Relaxed point defects in Zn2GaO2N (Cmc21)

Each is one defect in a periodic cell, named by the atoms that it adds and removes. Nearby atoms may have rearranged, and its site needn't be the most stable one. Unless it was free, the lattice is the bulk crystal's, which may come from another functional.

One Zn vacancy (Ga12N12O24Zn23, net moment 1.1 μB), relaxed in r2SCAN:
71
Lattice="1.6021 -8.3797 5.2086 1.6021 -8.3797 -5.2086 9.6126 0 -15.6257" pbc="T T T"
Zn 11.217 -10.306 -18.254
O 11.214 -10.319 -16.221
O 9.608 -7.483 -16.234
O 9.613 -1.928 -16.221
Ga 11.168 -12.145 -15.616
Zn 9.607 -9.31 -15.601
Ga 9.615 -3.754 -15.648
N 11.216 -12.177 -13.714
N 9.61 -3.795 -13.725
O 9.623 -9.294 -13.632
O 8.021 -6.443 -13.629
Zn 11.236 -15.81 -13.05
Ga 9.613 -13.001 -13.035
Zn 8.028 -10.298 -13.029
Zn 11.219 -10.303 -13.041
Ga 8.011 -4.621 -13.038
Zn 9.64 -7.443 -12.949
N 9.622 -12.967 -11.116
O 9.46 -7.534 -11.065
N 7.997 -4.588 -11.116
O 8.012 -10.328 -11.005
O 6.382 -7.467 -11.005
Zn 9.637 -14.834 -10.44
Ga 8.024 -12.152 -10.429
Zn 6.434 -9.304 -10.383
Zn 9.631 -9.276 -10.384
Zn 8.029 -6.461 -10.438
Ga 6.4 -3.768 -10.428
N 8.013 -12.174 -8.508
N 6.412 -3.788 -8.508
O 6.406 -9.287 -8.401
O 9.611 -9.303 -8.396
O 4.804 -6.444 -8.421
O 7.991 -6.448 -8.405
Zn 8.034 -15.819 -7.769
Ga 6.413 -13.002 -7.825
Zn 4.796 -10.298 -7.822
Zn 8.008 -10.306 -7.832
Zn 6.393 -7.44 -7.766
Ga 4.815 -4.622 -7.828
N 6.408 -12.971 -5.906
O 3.359 -7.537 -5.857
N 4.825 -4.596 -5.907
O 4.819 -10.316 -5.8
O 8.004 -10.314 -5.803
O 6.444 -7.464 -5.794
O 3.223 -1.937 -5.799
Zn 6.391 -14.838 -5.231
Ga 4.813 -12.137 -5.23
Zn 3.191 -9.28 -5.176
Zn 6.401 -9.303 -5.174
Zn 4.791 -6.467 -5.229
Ga 3.262 -3.764 -5.198
N 4.819 -12.174 -3.306
N 3.211 -3.793 -3.295
O 3.214 -9.306 -3.188
O 6.419 -9.287 -3.19
O 4.831 -6.45 -3.195
O 1.607 -6.441 -3.026
Ga 3.209 -13.029 -2.703
Zn 4.818 -10.307 -2.624
Zn 3.19 -7.434 -2.631
Ga 1.607 -4.641 -2.624
Zn 4.788 -15.824 -2.532
N 3.21 -12.744 -0.79
N 1.606 -4.562 -0.685
O 3.217 -7.488 -0.607
Zn 1.607 -6.465 -0.1
Zn 3.212 -9.318 0.026
O 3.201 -9.297 1.993
O 1.607 -6.46 1.968
